Relaxed structures: Fd-3m ZnGa2O4(100) on P4mm BaTiO3(110)

2 cells of ZnGa2O4(100) on 3 of BaTiO3(110), with [011] along [1-10]; the film is strained by +2.9% and −4.5% in the plane and +0.9% along its normal. The learned potential PET-MAD placed the film on the substrate, for up to three pairs of terminations. DFT then relaxed up to 6 Å on each side of the interface, with the rest of the substrate held and the rest of the film rigid, and the same atoms of each slab alone.

The interface (21 Ba, 36 Ga, 135 O, 21 Ti and 18 Zn atoms), relaxed in r2SCAN+rVV10:
231
Lattice="0 5.6231 0 -12.1137 0 0 0 0 53.76" pbc="T T F"
O -10.14 1.396 7.368
O -6.103 1.396 7.368
O -2.065 1.396 7.368
Ba -8.078 5.618 8.389
Ba -4.04 5.618 8.389
Ba -0.002 5.618 8.389
Ti -10.055 2.592 8.632
Ti -6.017 2.592 8.632
Ti -1.979 2.592 8.632
O -8.149 2.929 8.551
O -4.111 2.929 8.551
O -0.073 2.929 8.551
O -10.158 4.353 9.875
O -6.12 4.353 9.875
O -2.082 4.353 9.875
O -10.129 1.456 10.038
O -6.091 1.456 10.038
O -2.053 1.456 10.038
Ti -10.01 5.542 11.345
Ti -5.972 5.542 11.345
Ti -1.934 5.542 11.345
O -8.167 5.612 11.342
O -4.129 5.612 11.342
O -0.091 5.612 11.342
Ba -12.098 2.79 11.388
Ba -8.06 2.79 11.388
Ba -4.022 2.79 11.388
O -10.139 1.406 12.77
O -6.101 1.406 12.77
O -2.063 1.406 12.77
O -10.139 4.217 12.77
O -6.101 4.217 12.77
O -2.063 4.217 12.77
Ba -12.101 0 14.176
Ba -8.063 0 14.176
Ba -4.025 0 14.176
Ti -10.026 2.812 14.176
O -8.161 2.812 14.176
Ti -5.989 2.812 14.176
O -4.123 2.812 14.176
Ti -1.951 2.812 14.176
O -0.085 2.812 14.176
O -10.139 1.406 15.582
O -6.101 1.406 15.582
O -2.063 1.406 15.582
O -10.139 4.217 15.582
O -6.101 4.217 15.582
O -2.063 4.217 15.582
Ti -10.026 0 16.988
O -8.161 0 16.988
Ti -5.989 0 16.988
O -4.123 0 16.988
Ti -1.951 0 16.988
O -0.085 0 16.988
Ba -12.101 2.812 16.988
Ba -8.063 2.812 16.988
Ba -4.025 2.812 16.988
O -10.139 1.406 18.393
O -6.101 1.406 18.393
O -2.063 1.406 18.393
O -10.139 4.217 18.393
O -6.101 4.217 18.393
O -2.063 4.217 18.393
Ba -12.101 0 19.799
Ba -8.063 0 19.799
Ba -4.025 0 19.799
Ti -10.026 2.812 19.799
O -8.161 2.812 19.799
Ti -5.989 2.812 19.799
O -4.123 2.812 19.799
Ti -1.951 2.812 19.799
O -0.085 2.812 19.799
O -10.154 1.443 21.193
O -2.066 1.412 21.208
O -6.098 1.456 21.2
O -10.146 4.246 21.195
O -2.064 4.215 21.243
O -6.092 4.251 21.21
Ba -12.036 2.807 22.547
O -8.158 0.018 22.582
O -4.116 0.02 22.629
O -0.12 0.015 22.617
Ba -8.058 2.815 22.636
Ba -4.095 2.816 22.616
Ti -9.993 5.578 22.628
Ti -1.955 5.596 22.566
Ti -5.993 5.586 22.655
O -10.084 1.42 24.029
O -2.056 1.453 23.997
O -10.133 4.282 23.995
O -6.148 4.298 24.02
O -6.154 1.432 24.054
O -2.067 4.333 24.129
O -12.078 2.766 25.23
Ti -1.86 2.762 25.216
O -4.231 2.869 25.322
Ba -8.087 0.111 25.435
O -8.19 2.801 25.439
Ba -12.032 0.031 25.462
Ba -4.078 0.107 25.504
Ti -10.163 2.698 25.473
Ti -6 2.745 25.502
O -2.174 1.902 26.784
O -10.062 1.507 26.948
O -6.544 4.147 26.887
O -9.851 4.151 26.869
O -6.275 1.512 26.98
Ga -8.189 3.372 27.314
O -0.773 4.31 27.268
O -3.613 4.497 27.504
Ga -2.222 3.492 27.888
Zn -11.274 3.989 28.209
Zn -5.226 3.995 28.292
Ga -9.751 1.189 28.941
Ga -6.638 1.196 28.921
O -8.198 0.008 28.967
O -8.202 2.592 28.977
O -5.106 2.435 29.39
O -11.289 2.454 29.363
O -11.226 5.567 29.366
O -5.219 5.568 29.437
Ga -3.615 1.097 29.486
Ga -0.673 1.156 29.491
O -2.153 2.501 29.453
O -2.115 5.591 29.455
Zn -8.197 4.18 30.319
Zn -2.146 4.084 30.681
O -9.814 1.234 31.208
O -6.592 1.248 31.249
O -3.841 1.213 31.382
O -0.434 1.226 31.384
Ga -11.151 2.617 31.386
Ga -5.241 2.614 31.388
Ga -11.14 5.463 31.402
Ga -5.28 5.471 31.423
O -9.808 4.042 31.473
O -6.599 4.038 31.483
O -3.87 4.04 31.528
O -0.414 4.037 31.523
Zn -8.205 1.238 32.344
Zn -2.144 1.226 32.398
O -11.224 2.745 33.394
O -5.168 2.745 33.394
O -11.235 5.329 33.394
O -5.178 5.329 33.394
Ga -9.714 4.039 33.493
Ga -6.686 4.038 33.493
Ga -3.657 4.039 33.493
Ga -0.629 4.038 33.493
O -8.198 2.745 33.593
O -2.141 2.745 33.593
O -8.205 5.33 33.595
O -2.148 5.33 33.595
Zn -11.229 1.226 34.61
Zn -5.172 1.226 34.61
O -9.578 4.041 35.48
O -6.821 4.034 35.48
O -3.521 4.041 35.48
O -0.764 4.034 35.48
Ga -8.199 2.631 35.593
Ga -2.143 2.631 35.593
Ga -8.2 5.442 35.595
Ga -2.144 5.442 35.595
O -9.578 1.229 35.706
O -6.821 1.222 35.708
O -3.521 1.229 35.706
O -0.764 1.222 35.708
Zn -11.228 4.038 36.577
Zn -5.171 4.038 36.577
O -8.206 2.518 37.593
O -2.149 2.518 37.593
O -8.196 5.556 37.593
O -2.139 5.556 37.593
Ga -9.714 1.226 37.693
Ga -6.686 1.227 37.693
Ga -3.657 1.226 37.693
Ga -0.629 1.227 37.693
O -11.233 2.519 37.794
O -5.176 2.519 37.794
O -11.226 5.557 37.793
O -5.169 5.557 37.793
Zn -8.2 4.037 38.809
Zn -2.144 4.037 38.809
O -9.85 1.223 39.679
O -6.549 1.229 39.679
O -3.793 1.223 39.679
O -0.492 1.229 39.679
Ga -11.229 2.631 39.794
Ga -5.172 2.631 39.794
Ga -11.228 5.442 39.792
Ga -5.171 5.442 39.792
O -9.849 4.034 39.907
O -6.549 4.041 39.905
O -3.792 4.034 39.907
O -0.492 4.041 39.905
Zn -8.2 1.141 40.75
Zn -2.143 1.141 40.75
O -11.213 2.754 41.808
O -5.156 2.754 41.808
O -11.224 5.328 41.795
O -5.167 5.328 41.795
O -8.221 2.734 41.871
O -2.164 2.734 41.871
Ga -9.708 4.068 41.884
Ga -6.697 4.067 41.891
Ga -3.651 4.068 41.884
Ga -0.64 4.067 41.891
O -8.211 5.297 42.017
O -2.154 5.297 42.017
Zn -11.102 1.205 43.009
Zn -5.045 1.205 43.009
Ga -8.211 2.467 43.735
Ga -2.155 2.467 43.735
O -6.868 3.922 43.864
O -0.811 3.922 43.864
O -6.772 1.214 44.041
O -0.715 1.214 44.041
O -9.571 3.931 43.974
O -3.514 3.931 43.974
O -9.477 1.155 44.105
O -3.42 1.155 44.105
Ga -8.214 5.344 44.277
Ga -2.157 5.344 44.277
Zn -11.242 3.504 44.881
Zn -5.185 3.504 44.881
Ga -6.557 1.157 45.993
Ga -0.5 1.157 45.993
O -7.664 5.438 46.095
O -1.607 5.438 46.095
O -11.613 2.5 46.397
O -5.556 2.5 46.397

The strained slab of Fd-3m ZnGa2O4(100) alone (36 Ga, 72 O and 18 Zn atoms), relaxed in r2SCAN+rVV10:
126
Lattice="0 5.6231 0 -12.1137 0 0 0 0 33.6" pbc="T T F"
O -9.804 3.928 7.138
O -6.575 3.866 7.108
O -0.765 4.099 7.062
Ga -8.191 3.963 7.698
Ga -2.176 4.759 7.733
O -3.771 5.54 7.681
Zn -11.337 4.063 8.139
Zn -5.192 4.207 8.248
Ga -3.692 1.099 9.321
O -2.211 2.404 9.29
O -8.229 2.545 9.308
O -8.229 5.596 9.257
O -5.167 2.485 9.44
Ga -9.711 1.247 9.495
Ga -6.765 1.274 9.541
O -11.261 2.525 9.534
O -1.981 5.492 9.509
O -11.235 5.619 9.508
Ga -0.678 1.283 9.59
O -5.356 5.568 9.659
Zn -2.143 3.868 10.608
Zn -8.196 4.095 10.596
O -9.848 1.231 11.442
O -3.81 1.213 11.398
O -0.483 1.245 11.509
O -6.585 1.289 11.477
Ga -5.147 2.642 11.492
Ga -11.241 5.443 11.528
Ga -11.215 2.642 11.555
Ga -5.197 5.469 11.572
O -6.559 4.043 11.671
O -3.803 4.035 11.654
O -0.482 4.027 11.667
O -9.85 4.053 11.655
Zn -2.196 1.217 12.524
Zn -8.216 1.232 12.555
O -11.224 2.744 13.543
O -5.167 2.744 13.543
O -11.234 5.328 13.543
O -5.178 5.328 13.543
Ga -9.714 4.038 13.643
Ga -6.685 4.037 13.643
Ga -3.657 4.038 13.643
Ga -0.629 4.037 13.643
O -8.197 2.745 13.742
O -2.14 2.745 13.742
O -8.204 5.329 13.744
O -2.148 5.329 13.744
Zn -11.229 1.225 14.759
Zn -5.172 1.225 14.759
O -9.578 4.04 15.629
O -6.821 4.034 15.629
O -3.521 4.04 15.629
O -0.764 4.034 15.629
Ga -8.199 2.63 15.742
Ga -2.142 2.63 15.742
Ga -8.2 5.441 15.744
Ga -2.143 5.441 15.744
O -9.577 1.228 15.855
O -6.82 1.221 15.857
O -3.52 1.228 15.855
O -0.763 1.221 15.857
Zn -11.227 4.037 16.726
Zn -5.171 4.037 16.726
O -8.206 2.517 17.742
O -2.149 2.517 17.742
O -8.196 5.555 17.742
O -2.139 5.555 17.742
Ga -9.714 1.226 17.842
Ga -6.685 1.226 17.842
Ga -3.657 1.226 17.842
Ga -0.629 1.226 17.842
O -11.233 2.518 17.943
O -5.176 2.518 17.943
O -11.226 5.556 17.942
O -5.169 5.556 17.942
Zn -8.2 4.036 18.958
Zn -2.143 4.036 18.958
O -9.849 1.222 19.828
O -6.549 1.228 19.829
O -3.792 1.222 19.828
O -0.492 1.228 19.829
Ga -11.229 2.63 19.943
Ga -5.172 2.63 19.943
Ga -11.228 5.441 19.942
Ga -5.171 5.441 19.942
O -9.849 4.033 20.056
O -6.549 4.04 20.055
O -3.792 4.033 20.056
O -0.492 4.04 20.055
Zn -8.2 1.14 20.9
Zn -2.143 1.14 20.9
O -11.224 5.327 21.944
O -5.167 5.327 21.944
O -8.221 2.733 22.02
O -2.164 2.733 22.02
O -11.213 2.753 21.957
O -5.156 2.753 21.957
Ga -9.708 4.068 22.033
Ga -6.697 4.066 22.04
Ga -3.651 4.068 22.033
Ga -0.64 4.066 22.04
O -8.211 5.296 22.166
O -2.154 5.296 22.166
Zn -11.102 1.204 23.159
Zn -5.045 1.204 23.159
Ga -8.211 2.466 23.884
Ga -2.154 2.466 23.884
O -6.868 3.921 24.013
O -0.811 3.921 24.013
O -9.571 3.93 24.123
O -3.514 3.93 24.123
O -6.772 1.214 24.19
O -0.715 1.214 24.19
O -9.477 1.155 24.254
O -3.42 1.155 24.254
Ga -8.214 5.343 24.427
Ga -2.157 5.343 24.427
Zn -11.242 3.504 25.03
Zn -5.185 3.504 25.03
Ga -6.557 1.156 26.142
Ga -0.5 1.156 26.142
O -7.664 5.438 26.244
O -1.607 5.438 26.244
O -11.613 2.499 26.546
O -5.556 2.499 26.546

The interface (21 Ba, 36 Ga, 135 O, 21 Ti and 18 Zn atoms), relaxed in r2SCAN+rVV10:
231
Lattice="0 5.6231 0 -12.1137 0 0 0 0 53.76" pbc="T T F"
O -10.14 1.396 7.457
O -6.103 1.396 7.457
O -2.065 1.396 7.457
Ba -8.078 5.618 8.479
Ba -4.04 5.618 8.479
Ba -0.002 5.618 8.479
O -8.149 2.929 8.64
O -4.111 2.929 8.64
O -0.073 2.929 8.64
Ti -10.055 2.592 8.722
Ti -6.017 2.592 8.722
Ti -1.979 2.592 8.722
O -10.158 4.353 9.964
O -6.12 4.353 9.964
O -2.082 4.353 9.964
O -10.129 1.456 10.128
O -6.091 1.456 10.128
O -2.053 1.456 10.128
Ti -10.01 5.542 11.434
Ti -5.972 5.542 11.434
Ti -1.934 5.542 11.434
O -8.167 5.612 11.432
O -4.129 5.612 11.432
O -0.091 5.612 11.432
Ba -12.098 2.79 11.478
Ba -8.06 2.79 11.478
Ba -4.022 2.79 11.478
O -10.139 1.406 12.86
O -6.101 1.406 12.86
O -2.063 1.406 12.86
O -10.139 4.217 12.86
O -6.101 4.217 12.86
O -2.063 4.217 12.86
Ba -12.101 0 14.266
Ba -8.063 0 14.266
Ba -4.025 0 14.266
Ti -10.026 2.812 14.266
O -8.161 2.812 14.266
Ti -5.989 2.812 14.266
O -4.123 2.812 14.266
Ti -1.951 2.812 14.266
O -0.085 2.812 14.266
O -10.139 1.406 15.671
O -6.101 1.406 15.671
O -2.063 1.406 15.671
O -10.139 4.217 15.671
O -6.101 4.217 15.671
O -2.063 4.217 15.671
Ti -10.026 0 17.077
O -8.161 0 17.077
Ti -5.989 0 17.077
O -4.123 0 17.077
Ti -1.951 0 17.077
O -0.085 0 17.077
Ba -12.101 2.812 17.077
Ba -8.063 2.812 17.077
Ba -4.025 2.812 17.077
O -10.139 1.406 18.483
O -6.101 1.406 18.483
O -2.063 1.406 18.483
O -10.139 4.217 18.483
O -6.101 4.217 18.483
O -2.063 4.217 18.483
Ba -12.101 0 19.889
Ba -8.063 0 19.889
Ba -4.025 0 19.889
Ti -10.026 2.812 19.889
O -8.161 2.812 19.889
Ti -5.989 2.812 19.889
O -4.123 2.812 19.889
Ti -1.951 2.812 19.889
O -0.085 2.812 19.889
O -10.143 1.446 21.274
O -6.099 1.477 21.316
O -2.078 1.465 21.313
O -10.141 4.25 21.265
O -6.089 4.26 21.317
O -2.072 4.252 21.306
O -8.135 0.029 22.674
O -4.114 0.045 22.679
O -0.106 0.037 22.667
Ba -12.098 2.805 22.686
Ba -8.061 2.793 22.714
Ti -6.011 5.547 22.715
Ti -10.023 5.578 22.67
Ti -1.961 5.561 22.668
Ba -4.044 2.801 22.794
O -10.142 4.28 24.02
O -10.152 1.395 24.088
O -6.093 4.326 24.133
O -2.048 4.316 24.121
O -6.091 1.45 24.282
O -2.06 1.503 24.251
Ba -3.924 0.017 25.347
Ba -12.055 0.035 25.362
O -12.062 2.818 25.377
O -8.24 2.78 25.388
Ba -8.195 5.588 25.399
Ti -10.027 2.654 25.583
Ti -1.709 2.683 25.718
Ti -6.137 2.615 25.774
O -4.355 2.893 25.918
O -10.256 4.155 26.944
O -10.143 1.457 26.997
O -6.579 1.243 27.113
O -1.586 1.492 27.087
O -6.908 3.989 27.103
O -1.4 4.179 27.062
O -4.111 0.007 27.793
Ga -5.87 5.244 27.8
Ga -11.848 4.013 27.877
Zn -8.647 4.093 28.135
Zn -2.866 4.228 28.363
Ga -10.192 1.29 28.934
Ga -1.192 1.351 29.025
O -11.74 5.578 29.016
O -11.775 2.637 29.126
O -8.683 0.077 29.246
Ga -7.137 1.515 29.323
O -8.718 2.623 29.335
O -5.575 2.592 29.307
Ga -4.178 1.266 29.374
O -2.713 2.611 29.373
O -5.89 0.044 29.585
O -2.46 0.051 29.572
Zn -5.666 4.01 30.607
Zn -11.745 4.214 30.562
O -10.112 1.314 31.156
O -4.003 1.33 31.333
O -7.389 1.383 31.306
O -1.212 1.418 31.279
Ga -8.711 5.577 31.334
Ga -8.776 2.719 31.404
Ga -2.62 2.744 31.395
O -7.395 4.139 31.518
O -10.083 4.159 31.495
O -3.969 4.161 31.535
Ga -2.561 5.622 31.463
O -1.247 4.163 31.55
Zn -5.693 1.339 32.368
Zn -11.703 1.355 32.354
O -8.699 2.867 33.4
O -2.643 2.867 33.4
O -8.71 5.452 33.4
O -2.653 5.452 33.4
Ga -10.22 4.158 33.5
Ga -7.191 4.159 33.5
Ga -4.163 4.158 33.5
Ga -1.135 4.159 33.5
O -11.729 2.866 33.601
O -5.673 2.866 33.601
O -11.736 5.451 33.6
O -5.68 5.451 33.6
Zn -8.705 1.348 34.616
Zn -2.648 1.348 34.616
O -10.356 4.156 35.487
O -7.056 4.162 35.486
O -4.299 4.156 35.487
O -0.999 4.162 35.486
Ga -11.734 2.754 35.601
Ga -5.677 2.754 35.601
Ga -11.735 5.566 35.6
Ga -5.678 5.566 35.6
O -10.356 1.344 35.712
O -4.3 1.344 35.712
O -7.057 1.351 35.714
O -1 1.351 35.714
Zn -8.706 4.159 36.584
Zn -2.649 4.159 36.584
O -11.728 0.056 37.6
O -5.671 0.056 37.6
O -11.738 2.64 37.599
O -5.681 2.64 37.599
Ga -10.22 1.347 37.699
Ga -7.191 1.346 37.699
Ga -4.163 1.347 37.699
Ga -1.135 1.346 37.699
O -8.701 0.055 37.801
O -2.644 0.055 37.801
O -8.708 2.639 37.799
O -2.651 2.639 37.799
Zn -11.733 4.159 38.816
Zn -5.677 4.159 38.816
O -7.328 1.344 39.686
O -1.271 1.344 39.686
O -10.084 1.35 39.686
O -4.027 1.35 39.686
Ga -8.706 2.754 39.799
Ga -2.649 2.754 39.799
Ga -8.705 5.566 39.8
Ga -2.648 5.566 39.8
O -10.085 4.163 39.914
O -7.328 4.156 39.912
O -4.028 4.163 39.914
O -1.271 4.156 39.912
Zn -11.732 1.332 40.74
Zn -5.675 1.332 40.74
O -8.71 2.865 41.808
O -2.653 2.865 41.808
O -8.703 5.459 41.813
O -2.646 5.459 41.813
O -11.708 2.866 41.928
O -5.652 2.866 41.928
Ga -7.192 4.146 41.884
Ga -1.135 4.146 41.884
Ga -10.206 4.178 41.905
Ga -4.149 4.178 41.905
O -11.742 5.443 41.957
O -5.686 5.443 41.957
Zn -8.791 1.356 43.047
Zn -2.734 1.356 43.047
Ga -11.684 2.699 43.86
Ga -5.627 2.699 43.86
O -6.985 4.114 43.853
O -0.928 4.114 43.853
Ga -11.777 5.573 43.924
Ga -5.72 5.573 43.924
O -10.384 4.16 43.951
O -4.327 4.16 43.951
O -10.474 1.292 44.096
O -4.417 1.292 44.096
O -7.051 1.384 44.169
O -0.994 1.384 44.169
Zn -8.634 4.119 45.159
Zn -2.577 4.119 45.159
Ga -8.043 1.262 45.969
Ga -1.987 1.262 45.969
O -8.968 2.657 46.252
O -2.912 2.657 46.252
O -7.603 5.263 46.281
O -1.546 5.263 46.281

The strained slab of Fd-3m ZnGa2O4(100) alone (36 Ga, 72 O and 18 Zn atoms), relaxed in r2SCAN+rVV10:
126
Lattice="0 5.6231 0 -12.1137 0 0 0 0 33.6" pbc="T T F"
O -7.167 3.979 7.12
O -1.117 4.273 7.154
O -4.06 2.803 7.743
O -10.13 5.375 7.775
Ga -5.68 3.546 7.853
Ga -11.732 4.58 7.943
Zn -2.576 4.048 8.291
Zn -8.607 4.214 8.294
O -5.585 0.159 9.302
O -11.642 2.548 9.27
Ga -10.169 1.11 9.362
Ga -4.114 1.518 9.371
O -2.654 0.138 9.472
O -8.713 2.508 9.464
O -5.82 2.717 9.587
O -11.87 5.591 9.605
Ga -7.11 1.301 9.671
Ga -1.056 1.366 9.66
O -2.463 2.68 9.728
O -8.508 5.597 9.728
Zn -11.746 3.947 10.732
Zn -5.689 4.352 10.701
O -10.075 1.304 11.442
O -4.018 1.36 11.449
O -1.26 1.316 11.583
O -7.318 1.354 11.589
Ga -8.724 2.725 11.567
Ga -2.67 5.562 11.568
Ga -2.648 2.736 11.657
O -10.077 4.113 11.726
O -4.025 4.173 11.725
Ga -8.699 5.552 11.657
O -7.336 4.141 11.755
O -1.282 4.147 11.757
Zn -11.68 1.317 12.606
Zn -5.622 1.348 12.608
O -8.706 2.853 13.619
O -2.649 2.853 13.619
O -8.717 5.437 13.619
O -2.66 5.437 13.619
Ga -10.227 4.143 13.719
Ga -7.198 4.144 13.719
Ga -4.17 4.143 13.719
Ga -1.141 4.144 13.719
O -11.736 2.852 13.82
O -5.679 2.852 13.82
O -11.743 5.436 13.818
O -5.686 5.436 13.818
Zn -8.712 1.333 14.835
Zn -2.655 1.333 14.835
O -10.363 4.141 15.705
O -7.063 4.147 15.705
O -4.306 4.141 15.705
O -1.006 4.147 15.705
Ga -11.741 2.74 15.82
Ga -5.684 2.74 15.82
Ga -11.742 5.551 15.818
Ga -5.685 5.551 15.818
O -10.363 1.33 15.931
O -7.064 1.337 15.933
O -4.306 1.33 15.931
O -1.007 1.337 15.933
Zn -8.713 4.144 16.802
Zn -2.656 4.144 16.802
O -11.735 0.041 17.818
O -5.678 0.041 17.818
O -11.745 2.626 17.818
O -5.688 2.626 17.818
Ga -10.227 1.332 17.918
Ga -7.198 1.332 17.918
Ga -4.17 1.332 17.918
Ga -1.141 1.332 17.918
O -8.708 0.04 18.019
O -2.651 0.04 18.019
O -8.715 2.625 18.018
O -2.658 2.625 18.018
Zn -11.74 4.145 19.034
Zn -5.684 4.145 19.034
O -10.091 1.336 19.904
O -7.335 1.33 19.904
O -4.034 1.336 19.904
O -1.278 1.33 19.904
Ga -8.713 2.739 20.017
Ga -2.656 2.739 20.017
Ga -8.712 5.551 20.019
Ga -2.655 5.551 20.019
O -10.092 4.148 20.132
O -7.335 4.141 20.13
O -4.035 4.148 20.132
O -1.278 4.141 20.13
Zn -11.739 1.318 20.958
Zn -5.682 1.318 20.958
O -8.717 2.85 22.026
O -2.66 2.85 22.026
O -8.709 5.444 22.031
O -2.652 5.444 22.031
O -11.715 2.852 22.146
O -5.658 2.852 22.146
Ga -7.199 4.132 22.102
Ga -1.142 4.132 22.102
Ga -10.213 4.163 22.124
Ga -4.156 4.163 22.124
O -11.749 5.429 22.175
O -5.693 5.429 22.175
Zn -8.798 1.342 23.266
Zn -2.741 1.342 23.266
Ga -11.691 2.685 24.078
Ga -5.634 2.685 24.078
O -6.992 4.099 24.072
O -0.935 4.099 24.072
Ga -11.784 5.559 24.143
Ga -5.727 5.559 24.143
O -10.391 4.146 24.169
O -4.334 4.146 24.169
O -10.481 1.277 24.315
O -4.424 1.277 24.315
O -7.058 1.37 24.387
O -1.001 1.37 24.387
Zn -8.641 4.104 25.378
Zn -2.584 4.104 25.378
Ga -8.05 1.248 26.187
Ga -1.994 1.248 26.187
O -8.975 2.642 26.471
O -2.918 2.642 26.471
O -7.61 5.249 26.499
O -1.553 5.249 26.499
